Relaxed structures from a DFT study of SiCl3 adsorbed on Ru(0001)

They can include metastable forms and reference structures, such as a clean host or a free molecule. Learned potentials proposed many of the starting structures, and made any amorphous part.

A slab (Cl3Ru64Si), relaxed in rev-vdW-DF2 with the first 32 atoms held:
68
Lattice="10.8425 0 0 -5.4212 9.3898 0 0 0 22.5" pbc="T T F"
Ru 0 1.565 6
Ru 2.711 1.565 6
Ru 5.421 1.565 6
Ru 8.132 1.565 6
Ru -1.355 3.912 6
Ru 1.355 3.912 6
Ru 4.066 3.912 6
Ru 6.777 3.912 6
Ru -2.711 6.26 6
Ru 0 6.26 6
Ru 2.711 6.26 6
Ru 5.421 6.26 6
Ru -4.066 8.607 6
Ru -1.355 8.607 6
Ru 1.355 8.607 6
Ru 4.066 8.607 6
Ru 1.355 0.783 8.138
Ru 4.066 0.783 8.138
Ru 6.777 0.783 8.138
Ru 9.487 0.783 8.138
Ru 0 3.13 8.138
Ru 2.711 3.13 8.138
Ru 5.421 3.13 8.138
Ru 8.132 3.13 8.138
Ru -1.355 5.477 8.138
Ru 1.355 5.477 8.138
Ru 4.066 5.477 8.138
Ru 6.777 5.477 8.138
Ru -2.711 7.825 8.138
Ru 0 7.825 8.138
Ru 2.711 7.825 8.138
Ru 5.421 7.825 8.138
Ru 4.072 3.894 10.241
Ru 0.003 1.558 10.268
Ru 2.713 1.561 10.276
Ru 5.434 1.561 10.277
Ru 8.144 1.558 10.268
Ru -1.349 3.91 10.268
Ru 1.367 3.914 10.272
Ru 6.779 3.916 10.274
Ru -2.707 6.254 10.269
Ru 0.01 6.253 10.269
Ru 2.712 6.258 10.262
Ru 5.433 6.259 10.261
Ru -4.056 8.611 10.269
Ru -1.349 8.597 10.284
Ru 1.358 8.612 10.27
Ru 4.072 8.601 10.289
Ru 1.372 0.81 12.327
Ru 4.071 0.777 12.332
Ru 6.768 0.808 12.326
Ru 9.493 0.819 12.327
Ru -0.001 3.127 12.333
Ru 2.709 3.123 12.329
Ru 5.429 3.125 12.327
Ru 8.138 3.128 12.332
Ru 1.34 5.445 12.332
Ru 6.798 5.446 12.331
Ru -1.353 5.479 12.329
Ru -2.683 7.829 12.324
Ru -0.02 7.829 12.323
Ru 4.07 5.451 12.358
Ru 2.676 7.837 12.367
Ru 5.464 7.839 12.367
Si 4.069 6.207 14.526
Cl 2.454 7.67 14.869
Cl 5.694 7.661 14.867
Cl 4.067 5.142 16.302

A slab (Cl3Ru64Si), relaxed in rev-vdW-DF2 with the first 32 atoms held:
68
Lattice="10.8425 0 0 -5.4212 9.3898 0 0 0 22.5" pbc="T T F"
Ru 0 1.565 6
Ru 2.711 1.565 6
Ru 5.421 1.565 6
Ru 8.132 1.565 6
Ru -1.355 3.912 6
Ru 1.355 3.912 6
Ru 4.066 3.912 6
Ru 6.777 3.912 6
Ru -2.711 6.26 6
Ru 0 6.26 6
Ru 2.711 6.26 6
Ru 5.421 6.26 6
Ru -4.066 8.607 6
Ru -1.355 8.607 6
Ru 1.355 8.607 6
Ru 4.066 8.607 6
Ru 1.355 0.783 8.138
Ru 4.066 0.783 8.138
Ru 6.777 0.783 8.138
Ru 9.487 0.783 8.138
Ru 0 3.13 8.138
Ru 2.711 3.13 8.138
Ru 5.421 3.13 8.138
Ru 8.132 3.13 8.138
Ru -1.355 5.477 8.138
Ru 1.355 5.477 8.138
Ru 4.066 5.477 8.138
Ru 6.777 5.477 8.138
Ru -2.711 7.825 8.138
Ru 0 7.825 8.138
Ru 2.711 7.825 8.138
Ru 5.421 7.825 8.138
Ru -0.007 1.569 10.24
Ru 2.722 1.563 10.262
Ru 5.435 1.561 10.271
Ru 8.136 1.556 10.277
Ru -1.346 3.913 10.277
Ru 1.366 3.902 10.273
Ru 4.07 3.906 10.267
Ru 6.778 3.911 10.283
Ru -2.7 6.25 10.27
Ru 0.006 6.262 10.267
Ru 2.72 6.255 10.269
Ru 5.429 6.259 10.267
Ru -4.059 8.598 10.262
Ru -1.353 8.606 10.288
Ru 1.357 8.601 10.267
Ru 4.081 8.604 10.273
Ru 6.809 0.777 12.326
Ru 9.485 0.778 12.328
Ru 0.003 3.134 12.328
Ru 5.444 3.148 12.325
Ru 8.135 3.128 12.331
Ru 2.7 3.159 12.331
Ru 6.772 5.449 12.325
Ru -1.334 5.452 12.325
Ru 1.358 5.48 12.333
Ru 4.071 5.474 12.329
Ru 0.036 7.804 12.326
Ru 2.709 7.821 12.333
Ru 5.391 7.819 12.33
Ru 1.336 0.793 12.358
Ru 4.102 0.806 12.369
Ru -2.713 7.781 12.368
Si 1.99 0.413 14.526
Cl 4.064 1.088 14.87
Cl -2.977 7.67 14.868
Cl 1.066 0.943 16.303

A slab (Cl3Ru64Si), relaxed in rev-vdW-DF2 with the first 32 atoms held:
68
Lattice="10.8425 0 0 -5.4212 9.3898 0 0 0 22.5" pbc="T T F"
Ru 0 1.565 6
Ru 2.711 1.565 6
Ru 5.421 1.565 6
Ru 8.132 1.565 6
Ru -1.355 3.912 6
Ru 1.355 3.912 6
Ru 4.066 3.912 6
Ru 6.777 3.912 6
Ru -2.711 6.26 6
Ru 0 6.26 6
Ru 2.711 6.26 6
Ru 5.421 6.26 6
Ru -4.066 8.607 6
Ru -1.355 8.607 6
Ru 1.355 8.607 6
Ru 4.066 8.607 6
Ru 1.355 0.783 8.138
Ru 4.066 0.783 8.138
Ru 6.777 0.783 8.138
Ru 9.487 0.783 8.138
Ru 0 3.13 8.138
Ru 2.711 3.13 8.138
Ru 5.421 3.13 8.138
Ru 8.132 3.13 8.138
Ru -1.355 5.477 8.138
Ru 1.355 5.477 8.138
Ru 4.066 5.477 8.138
Ru 6.777 5.477 8.138
Ru -2.711 7.825 8.138
Ru 0 7.825 8.138
Ru 2.711 7.825 8.138
Ru 5.421 7.825 8.138
Ru 1.348 3.917 10.239
Ru 0.015 1.561 10.273
Ru 2.718 1.556 10.262
Ru 5.424 1.563 10.289
Ru 8.133 1.559 10.267
Ru -1.351 3.904 10.277
Ru 4.078 3.911 10.262
Ru 6.791 3.908 10.271
Ru 2.721 6.249 10.273
Ru -2.709 6.259 10.283
Ru 0.01 6.261 10.277
Ru 5.426 6.254 10.267
Ru -4.058 8.607 10.267
Ru -1.345 8.597 10.271
Ru 1.362 8.609 10.267
Ru 4.075 8.602 10.269
Ru 1.325 0.777 12.331
Ru 6.813 0.761 12.326
Ru 9.486 0.779 12.333
Ru -0.001 3.126 12.329
Ru 8.164 3.124 12.326
Ru -1.352 5.476 12.331
Ru 1.358 5.481 12.329
Ru 4.056 5.506 12.331
Ru 6.799 5.495 12.325
Ru -2.715 7.797 12.325
Ru 0.021 7.8 12.326
Ru 2.713 7.828 12.333
Ru 5.426 7.822 12.329
Ru 4.064 0.74 12.369
Ru 2.691 3.141 12.356
Ru 5.457 3.154 12.369
Si 3.341 2.767 14.527
Cl 3.793 0.634 14.87
Cl 5.414 3.439 14.872
Cl 2.412 3.303 16.299

A slab (Cl3Ru64Si), relaxed in rev-vdW-DF2 with the first 32 atoms held:
68
Lattice="10.8425 0 0 -5.4212 9.3898 0 0 0 22.5" pbc="T T F"
Ru 0 1.565 6
Ru 2.711 1.565 6
Ru 5.421 1.565 6
Ru 8.132 1.565 6
Ru -1.355 3.912 6
Ru 1.355 3.912 6
Ru 4.066 3.912 6
Ru 6.777 3.912 6
Ru -2.711 6.26 6
Ru 0 6.26 6
Ru 2.711 6.26 6
Ru 5.421 6.26 6
Ru -4.066 8.607 6
Ru -1.355 8.607 6
Ru 1.355 8.607 6
Ru 4.066 8.607 6
Ru 1.355 0.783 8.138
Ru 4.066 0.783 8.138
Ru 6.777 0.783 8.138
Ru 9.487 0.783 8.138
Ru 0 3.13 8.138
Ru 2.711 3.13 8.138
Ru 5.421 3.13 8.138
Ru 8.132 3.13 8.138
Ru -1.355 5.477 8.138
Ru 1.355 5.477 8.138
Ru 4.066 5.477 8.138
Ru 6.777 5.477 8.138
Ru -2.711 7.825 8.138
Ru 0 7.825 8.138
Ru 2.711 7.825 8.138
Ru 5.421 7.825 8.138
Ru 2.709 6.262 10.245
Ru 5.436 6.261 10.246
Ru 0.009 1.559 10.263
Ru 2.718 1.558 10.274
Ru 5.426 1.559 10.276
Ru 8.137 1.56 10.263
Ru -1.349 3.905 10.276
Ru 1.364 3.911 10.27
Ru 4.072 3.906 10.279
Ru 6.78 3.912 10.271
Ru -2.7 6.254 10.275
Ru 0.003 6.254 10.275
Ru -4.062 8.606 10.278
Ru -1.348 8.608 10.276
Ru 1.365 8.607 10.279
Ru 4.073 8.599 10.263
Ru 4.067 0.74 12.33
Ru 1.345 0.752 12.326
Ru 6.792 0.754 12.325
Ru 9.488 0.781 12.333
Ru -0.021 3.127 12.32
Ru 8.158 3.128 12.32
Ru -1.352 5.47 12.33
Ru 1.338 5.5 12.323
Ru 6.802 5.503 12.323
Ru -2.708 7.827 12.334
Ru 0.005 7.827 12.332
Ru 2.714 7.826 12.331
Ru 5.425 7.827 12.332
Ru 2.675 3.109 12.371
Ru 5.464 3.111 12.372
Ru 4.068 5.495 12.36
Si 4.062 4.724 14.527
Cl 2.453 3.256 14.873
Cl 5.685 3.271 14.877
Cl 4.059 5.788 16.304
